Relaxed structures from a DFT study of the aqueous equilibrium [VOF3(H2O)2] ⇌ [VOF3(OH)(H2O)]⁻ + H⁺

They can include metastable forms and fragments. Learned potentials proposed many of the starting structures.

A dissolved species (3 F, 4 H, 3 O and 1 V atoms, singlet), relaxed in B3LYP-D4 in a continuum of water:
11
pbc="F F F"
V 1.033 0.092 0.048
F 1.844 -0.333 1.562
F 0.429 1.68 0.618
F 0.787 -1.595 -0.504
O -0.907 -0.532 1.258
O 2.234 0.533 -0.853
O -0.43 0.448 -1.457
H -1.41 -1.274 0.886
H -1.077 1.139 -1.231
H -1.557 0.178 1.381
H -0.947 -0.336 -1.709

A dissolved species (3 F, 2 H, 2 O and 1 V atoms, singlet), relaxed in B3LYP-D4 in a continuum of water:
8
pbc="F F F"
V 0.468 -0.027 0.575
F 0.617 1.696 0.182
F 1.144 0.193 2.193
F -0.712 -1.226 1.137
O -0.985 0.148 -0.918
O 1.572 -0.788 -0.217
H -1.359 -0.683 -1.26
H -0.746 0.688 -1.692

A dissolved species with 12 outer waters (3 F, 28 H, 15 O and 1 V atoms, singlet), relaxed in B3LYP-D4 in a continuum of water:
47
pbc="F F F"
V 0.139 0.626 -2.552
F -0.639 -1.018 -2.696
F -1.219 1.35 -3.475
F 0.565 2.244 -1.843
O 1.242 0.5 -3.659
O -1.341 0.742 -0.786
O 1.329 -0.192 -1.154
H -1.74 -0.139 -0.591
H -1.025 1.109 0.081
H 1.922 -0.956 -1.478
H 0.972 -0.454 -0.246
O -0.399 1.658 1.578
H -0.995 2.092 2.232
H 0.323 2.297 1.354
O 3.243 -0.897 2.029
H 3.391 -0.919 2.986
H 2.261 -0.93 1.894
O -1.334 -2.654 1.54
H -1.831 -2.427 0.719
H -1.06 -3.577 1.427
O -4.909 -0.652 -1.454
H -5.601 -0.718 -0.779
H -4.609 0.291 -1.427
O -3.795 1.869 -1.441
H -2.881 1.577 -1.211
H -4.077 2.42 -0.695
O 2.892 -2.085 -1.945
H 2.394 -2.877 -2.198
H 3.436 -2.352 -1.155
O 0.653 -0.811 1.301
H -0.034 -1.515 1.42
H 0.232 0.04 1.575
O 1.626 3.212 0.592
H 2.37 2.562 0.575
H 1.244 3.121 -0.3
O 4.38 -2.632 0.25
H 3.995 -2.065 0.964
H 4.29 -3.542 0.572
O 3.51 1.214 0.207
H 3.534 0.563 0.943
H 2.883 0.809 -0.423
O -2.522 -1.75 -0.739
H -3.432 -1.446 -0.992
H -2.031 -1.861 -1.572
O -2.092 2.843 3.405
H -2.95 3.079 3.019
H -2.313 2.252 4.143

A dissolved species with 12 outer waters (3 F, 28 H, 15 O and 1 V atoms, singlet), relaxed in B3LYP-D4 in a continuum of water:
47
pbc="F F F"
V -2.285 -1.225 -0.129
F -1.761 -2.353 1.168
F -4.011 -1.656 0.038
F -2.63 0.357 -0.905
O -1.893 -2.072 -1.406
O -2.703 0.062 1.717
O -0.4 -0.445 0.112
H -2.182 -0.215 2.512
H -2.454 1.014 1.599
H 0.095 -0.684 0.954
H -0.289 0.55 -0.05
O 1.382 -3.736 1.334
H 2.31 -4.013 1.282
H 1.036 -3.815 0.411
O -0.601 2.337 4.131
H 0.334 2.586 4.215
H -1.047 2.801 4.858
O 0.025 2.073 -0.423
H 1.004 2.065 -0.506
H -0.293 2.163 -1.363
O 0.321 -3.986 -1.198
H 0.946 -3.774 -1.908
H -0.408 -3.349 -1.317
O 2.66 1.608 -1.214
H 3.52 1.62 -0.769
H 2.452 0.658 -1.39
O -0.422 -0.532 -3.62
H 0.373 -0.717 -3.072
H -1.132 -1.004 -3.154
O -1.091 -0.44 3.883
H -0.888 0.504 4.056
H -0.311 -0.773 3.387
O -0.616 2.203 -3.055
H 0.272 2.53 -3.33
H -0.607 1.245 -3.292
O -1.803 2.649 1.589
H -1.095 2.558 0.914
H -1.34 2.63 2.453
O 0.986 -1.229 2.2
H 1.195 -2.163 1.918
H 1.839 -0.776 2.288
O 1.635 -0.883 -1.75
H 0.938 -0.905 -1.056
H 2.116 -1.719 -1.662
O 2.011 3.048 -3.482
H 2.359 2.538 -2.712
H 2.452 2.668 -4.257

A dissolved species (3 F, 1 H, 2 O and 1 V atoms, charge -1, singlet), relaxed in B3LYP-D4 in a continuum of water:
7
pbc="F F F"
V -0.039 0.265 0.189
F -1.654 0.913 -0.383
F 0.338 2.035 0.504
F 1.791 0.08 0.166
O -0.388 -0.441 1.552
O -0.147 -0.97 -1.134
H 0.099 -1.88 -0.893

A dissolved species (3 F, 3 H, 3 O and 1 V atoms, charge -1, singlet), relaxed in B3LYP-D4 in a continuum of water:
10
pbc="F F F"
V -0.634 0.511 -0.51
F -1.678 -0.913 0.02
F -0.14 -0.592 -1.913
F 0.942 1.396 -0.881
O -1.701 1.464 -1.173
O -0.632 1.17 1.189
O 1.073 -0.954 0.679
H 1.939 -0.868 0.249
H -0.013 0.679 1.757
H 0.844 -1.892 0.584

A dissolved species (3 F, 3 H, 3 O and 1 V atoms, charge -1, singlet), relaxed in B3LYP-D4 in a continuum of water:
10
pbc="F F F"
V -0.668 0.411 -0.623
F -1.656 -1.007 0.013
F -0.261 -0.721 -2.032
F 0.877 1.293 -1.106
O -1.783 1.331 -1.254
O -0.59 1.142 1.047
O 1.149 -1.056 0.429
H 0.907 -1.531 1.239
H 0.062 0.719 1.63
H 1.963 -0.58 0.657

A dissolved species (3 F, 1 H, 2 O and 1 V atoms, charge -1, singlet), relaxed in B3LYP-D4 in a continuum of water:
7
pbc="F F F"
V 0.008 0.278 -0.159
F -0.841 1.688 -0.976
F 0.159 -0.351 -1.877
F -0.875 0.884 1.341
O -0.266 -1.422 0.391
O 1.489 0.678 0.193
H 0.327 -1.755 1.086

A dissolved species with 12 outer waters (3 F, 27 H, 15 O and 1 V atoms, charge -1, singlet), relaxed in B3LYP-D4 in a continuum of water:
46
pbc="F F F"
V -0.077 0.304 -1.217
F -1.392 -0.993 -0.856
F 0.573 -0.982 -2.411
F 1.61 1.04 -1.342
O -0.881 1.244 -2.185
O -0.403 1.124 0.349
O 1.168 -1.292 0.341
H 2.119 -1.456 0.135
H -0.04 0.729 1.188
H 0.721 -2.163 0.262
O -3.886 -0.165 -0.033
H -3.032 -0.558 -0.304
H -3.617 0.55 0.595
O 3.838 1.078 0.246
H 4.008 0.113 0.182
H 3.053 1.191 -0.329
O 3.15 -1.613 -2.927
H 3.154 -2.46 -3.399
H 2.2 -1.401 -2.788
O 2.694 1.888 2.552
H 3.339 2.09 3.245
H 3.215 1.572 1.765
O 3.825 -1.646 -0.303
H 4.292 -2.446 -0.018
H 3.7 -1.727 -1.284
O -0.518 -3.464 -0.105
H -0.976 -3.798 0.681
H -1.058 -2.706 -0.411
O -4.441 1.033 -2.418
H -4.304 0.619 -1.527
H -5.396 0.988 -2.574
O 0.661 0.051 2.618
H 1.418 0.676 2.727
H 0.962 -0.614 1.953
O -2.945 -0.492 -4.182
H -3.515 0.037 -3.573
H -3.563 -1.061 -4.662
O -2.823 1.809 1.588
H -2.003 1.75 1.053
H -2.566 1.351 2.422
O 0.837 3.567 1.218
H 1.512 3.089 1.746
H 0.328 2.846 0.801
O -1.803 0.457 3.802
H -2.219 -0.404 3.96
H -0.921 0.247 3.415

A dissolved species with 12 outer waters (3 F, 27 H, 15 O and 1 V atoms, charge -1, singlet), relaxed in B3LYP-D4 in a continuum of water:
46
pbc="F F F"
V -0.709 -1.125 -0.785
F -1.717 -2.623 -0.558
F -0.743 -1.484 -2.583
F 0.765 -0.072 -1.216
O -1.839 -0.019 -0.663
O -0.114 -1.171 0.948
O 1.046 -2.902 -0.954
H 1.78 -2.609 -0.376
H 0.832 -1.432 1.095
H 0.696 -3.708 -0.497
O 2.551 -1.732 1.092
H 3.011 -2.009 1.898
H 2.845 -0.805 0.892
O -0.615 0.86 2.73
H -0.465 0.105 2.112
H -1.28 1.411 2.267
O 0.387 3.136 -2.246
H 0.506 3.902 -2.828
H -0.509 2.778 -2.473
O 1.889 -3.476 -3.518
H 1.605 -3.285 -2.592
H 2.595 -4.132 -3.428
O -2.239 2.381 0.903
H -1.428 2.923 0.702
H -2.143 1.585 0.345
O -2.106 2.085 -2.721
H -2.73 2.663 -2.221
H -2.059 1.276 -2.182
O 1.574 2.346 2.133
H 0.81 1.797 2.458
H 1.998 2.717 2.922
O 2.891 0.811 0.252
H 2.489 1.38 0.95
H 2.146 0.61 -0.352
O -0.015 3.852 0.392
H 0.211 3.61 -0.538
H 0.645 3.399 0.961
O -3.788 3.585 -1.07
H -3.603 4.536 -1.081
H -3.317 3.243 -0.273
O 0.09 -5.04 0.482
H 0.81 -5.56 0.871
H -0.301 -4.534 1.236
O -1.052 -3.383 2.374
H -0.599 -3.339 3.229
H -0.799 -2.552 1.911

A dissolved species with 12 outer waters (3 F, 25 H, 14 O and 1 V atoms, charge -1, singlet), relaxed in B3LYP-D4 in a continuum of water:
43
pbc="F F F"
V 2.047 0.724 -0.897
F 0.526 1.744 -1.091
F 2.791 1.929 -2.071
F 3.486 -0.333 -1.352
O 2.449 1.063 0.592
O 1.013 -0.732 -0.939
H 1.361 -1.688 -0.785
O -0.869 -0.944 -2.959
H -0.187 -0.875 -2.25
H -0.884 -1.883 -3.2
O -3.206 0.073 -1.976
H -2.402 -0.367 -2.353
H -3.761 -0.651 -1.647
O -2.002 1.408 0.073
H -2.481 0.94 -0.659
H -1.129 1.627 -0.311
O 0.21 -3.345 1.788
H -0.366 -2.556 1.699
H -0.363 -4.068 2.085
O -3.666 3.495 0.607
H -3.694 3.618 1.568
H -3.004 2.772 0.458
O 4.116 -2.256 0.664
H 3.597 -2.078 1.487
H 4.022 -1.458 0.112
O -5.985 2.365 -0.408
H -5.173 2.761 -0.012
H -6.143 1.563 0.112
O -0.745 -0.792 1.233
H -0.128 -0.785 0.467
H -1.374 -0.072 0.999
O 1.77 -3.151 -0.498
H 1.203 -3.36 0.281
H 2.669 -3.005 -0.117
O 2.51 -2.095 2.91
H 1.769 -2.66 2.605
H 2.079 -1.217 3.032
O 1.062 0.294 3.034
H 1.598 0.807 2.405
H 0.348 -0.078 2.46
O 1.941 4.56 -2.347
H 2.252 3.639 -2.246
H 2.741 5.065 -2.554

A dissolved species with 12 outer waters (3 F, 25 H, 14 O and 1 V atoms, charge -1, singlet), relaxed in B3LYP-D4 in a continuum of water:
43
pbc="F F F"
V 0.402 0.875 0.81
F 0.725 2.338 -0.214
F 1.501 1.66 2.025
F 0.818 -0.682 1.654
O -1.107 1.073 1.269
O 0.402 -0.068 -0.751
H -0.036 -0.969 -0.705
O 3.486 -2.634 0.258
H 2.631 -3.096 0.426
H 3.296 -1.989 -0.459
O -2.78 -1.421 0.998
H -2.311 -0.612 1.269
H -3.465 -1.102 0.361
O -2.676 4.526 -0.318
H -2.351 4.363 0.594
H -2.795 3.621 -0.676
O -0.817 -2.43 -0.538
H -1.595 -2.143 0.019
H -1.191 -2.787 -1.358
O -4.565 -0.389 -0.842
H -4.543 -0.888 -1.672
H -4.015 0.416 -1.012
O 4.189 -0.888 2.234
H 5.041 -1.178 2.592
H 3.937 -1.586 1.575
O 1.086 -3.923 0.779
H 1.062 -4.831 0.441
H 0.368 -3.45 0.295
O -0.888 1.184 -2.831
H -0.355 0.716 -2.144
H -1.129 0.497 -3.471
O -2.874 1.777 -1.028
H -2.219 1.59 -1.746
H -2.388 1.551 -0.214
O 2.954 -0.588 -1.579
H 2.01 -0.375 -1.381
H 3.018 -0.661 -2.543
O 4.441 1.048 0.187
H 4.4 0.446 0.962
H 3.963 0.553 -0.51
O -1.702 3.8 2.248
H -2.387 3.801 2.934
H -1.54 2.857 2.063
